Relaxed structures from a DFT study of CH3C(CH2)CH2 adsorbed on W(110)

They can include metastable forms and reference structures, such as a clean host or a free molecule. Learned potentials proposed many of the starting structures, and made any amorphous part.

A slab (C4H7W64), relaxed in rev-vdW-DF2 with the first 32 atoms held:
75
Lattice="10.9878 0 0 -3.6626 10.3594 0 0 0 25" pbc="T T F"
W 0 0 6
W 2.747 0 6
W 5.494 0 6
W 8.241 0 6
W -0.916 2.59 6
W 1.831 2.59 6
W 4.578 2.59 6
W 7.325 2.59 6
W -1.831 5.18 6
W 0.916 5.18 6
W 3.663 5.18 6
W 6.41 5.18 6
W -2.747 7.769 6
W 0 7.769 6
W 2.747 7.769 6
W 5.494 7.769 6
W 0.916 1.295 8.243
W 3.663 1.295 8.243
W 6.41 1.295 8.243
W 9.156 1.295 8.243
W 0 3.885 8.243
W 2.747 3.885 8.243
W 5.494 3.885 8.243
W 8.241 3.885 8.243
W -0.916 6.475 8.243
W 1.831 6.475 8.243
W 4.578 6.475 8.243
W 7.325 6.475 8.243
W -1.831 9.064 8.243
W 0.916 9.064 8.243
W 3.663 9.064 8.243
W 6.41 9.064 8.243
W 2.738 0.006 10.496
W 5.492 0 10.486
W -0.907 2.585 10.499
W 1.833 2.601 10.474
W 4.579 2.585 10.491
W 7.326 2.587 10.487
W -1.831 5.184 10.484
W 0.91 5.183 10.495
W 3.661 5.18 10.498
W 6.407 5.184 10.49
W -2.75 7.774 10.491
W 0.001 7.769 10.486
W 2.746 7.772 10.496
W 5.483 7.764 10.478
W 4.572 10.357 10.49
W 7.314 10.357 10.484
W 2.748 3.878 12.645
W 7.321 6.475 12.649
W 0.929 1.273 12.75
W 3.679 1.297 12.656
W 6.41 1.307 12.666
W 9.105 1.366 12.682
W -0.014 3.891 12.669
W 5.484 3.893 12.664
W 8.207 3.924 12.652
W -0.929 6.467 12.664
W 1.824 6.469 12.66
W 4.572 6.486 12.656
W -1.788 9.028 12.657
W 0.919 9.067 12.659
W 3.669 9.079 12.656
W 6.414 9.092 12.678
C -3.098 9.954 14.382
C -0.391 1.875 14.525
H 9.557 1.436 14.737
H 6.867 9.484 14.673
H -2.308 9.289 14.832
C 0.719 0.983 14.888
H -0.354 2.87 15.011
H 2.613 0.748 15.897
C 1.67 1.306 16.005
H 1.91 2.38 16.009
H 1.227 1.049 16.985

A slab (C4H7W64), relaxed in rev-vdW-DF2 with the first 32 atoms held:
75
Lattice="10.9878 0 0 -3.6626 10.3594 0 0 0 25" pbc="T T F"
W 0 0 6
W 2.747 0 6
W 5.494 0 6
W 8.241 0 6
W -0.916 2.59 6
W 1.831 2.59 6
W 4.578 2.59 6
W 7.325 2.59 6
W -1.831 5.18 6
W 0.916 5.18 6
W 3.663 5.18 6
W 6.41 5.18 6
W -2.747 7.769 6
W 0 7.769 6
W 2.747 7.769 6
W 5.494 7.769 6
W 0.916 1.295 8.243
W 3.663 1.295 8.243
W 6.41 1.295 8.243
W 9.156 1.295 8.243
W 0 3.885 8.243
W 2.747 3.885 8.243
W 5.494 3.885 8.243
W 8.241 3.885 8.243
W -0.916 6.475 8.243
W 1.831 6.475 8.243
W 4.578 6.475 8.243
W 7.325 6.475 8.243
W -1.831 9.064 8.243
W 0.916 9.064 8.243
W 3.663 9.064 8.243
W 6.41 9.064 8.243
W -0.914 2.589 10.485
W 1.83 2.587 10.485
W 4.57 2.577 10.476
W 7.313 2.598 10.497
W -1.825 5.175 10.486
W 0.916 5.181 10.481
W 3.678 5.171 10.502
W 6.42 5.195 10.472
W -2.741 7.768 10.502
W 0.001 7.769 10.494
W 2.75 7.768 10.487
W 5.49 7.771 10.488
W -3.66 10.357 10.497
W -0.911 10.352 10.498
W 1.836 10.355 10.493
W 4.579 10.358 10.487
W 0.913 1.287 12.649
W 7.351 6.461 12.644
W 3.697 1.297 12.67
W 6.459 1.26 12.655
W 9.164 1.289 12.665
W 0.002 3.878 12.659
W 2.701 3.906 12.654
W 8.278 3.863 12.652
W -0.909 6.469 12.66
W 1.832 6.471 12.656
W 4.546 6.468 12.687
W -1.826 9.07 12.67
W 0.925 9.07 12.664
W 3.672 9.053 12.665
W 6.415 9.063 12.654
W 5.531 3.872 12.751
C 3.998 3.244 14.433
C 5.379 5.332 14.572
H 3.056 3.852 14.712
H 4.437 5.948 14.784
H 3.884 2.23 14.889
C 5.25 3.898 14.903
H 6.244 5.794 15.075
H 6.115 2.187 15.894
C 6.067 3.281 16.005
H 7.098 3.665 15.991
H 5.628 3.508 16.994

A slab (C4H7W64), relaxed in rev-vdW-DF2 with the first 32 atoms held:
75
Lattice="10.9878 0 0 -3.6626 10.3594 0 0 0 25" pbc="T T F"
W 0 0 6
W 2.747 0 6
W 5.494 0 6
W 8.241 0 6
W -0.916 2.59 6
W 1.831 2.59 6
W 4.578 2.59 6
W 7.325 2.59 6
W -1.831 5.18 6
W 0.916 5.18 6
W 3.663 5.18 6
W 6.41 5.18 6
W -2.747 7.769 6
W 0 7.769 6
W 2.747 7.769 6
W 5.494 7.769 6
W 0.916 1.295 8.243
W 3.663 1.295 8.243
W 6.41 1.295 8.243
W 9.156 1.295 8.243
W 0 3.885 8.243
W 2.747 3.885 8.243
W 5.494 3.885 8.243
W 8.241 3.885 8.243
W -0.916 6.475 8.243
W 1.831 6.475 8.243
W 4.578 6.475 8.243
W 7.325 6.475 8.243
W -1.831 9.064 8.243
W 0.916 9.064 8.243
W 3.663 9.064 8.243
W 6.41 9.064 8.243
W 2.745 0 10.486
W 10.979 0.006 10.496
W -0.913 2.601 10.474
W 1.832 2.585 10.491
W 4.579 2.587 10.487
W 7.334 2.585 10.499
W 0.914 5.18 10.498
W 3.66 5.184 10.49
W 6.41 5.184 10.484
W 9.151 5.183 10.495
W -2.746 7.769 10.486
W -0.001 7.772 10.496
W 2.736 7.764 10.478
W 5.491 7.774 10.491
W 1.825 10.357 10.491
W 4.567 10.358 10.484
W 0.001 3.877 12.645
W 4.574 6.475 12.649
W 0.933 1.297 12.656
W 3.663 1.307 12.666
W 6.358 1.366 12.682
W 2.737 3.893 12.664
W 5.46 3.924 12.652
W 8.226 3.892 12.669
W -0.923 6.469 12.661
W 1.825 6.486 12.656
W 7.312 6.467 12.665
W 6.453 9.027 12.657
W -1.828 9.067 12.659
W 0.922 9.079 12.656
W 3.667 9.092 12.679
W 9.169 1.273 12.75
C 5.144 9.954 14.381
C 7.85 1.874 14.528
H 6.81 1.435 14.737
H 4.121 9.482 14.671
H 5.936 9.289 14.829
C 8.96 0.981 14.889
H 7.886 2.868 15.015
H -0.13 0.747 15.889
C 9.915 1.305 16.003
H -0.834 2.378 16.006
H 9.477 1.047 16.985
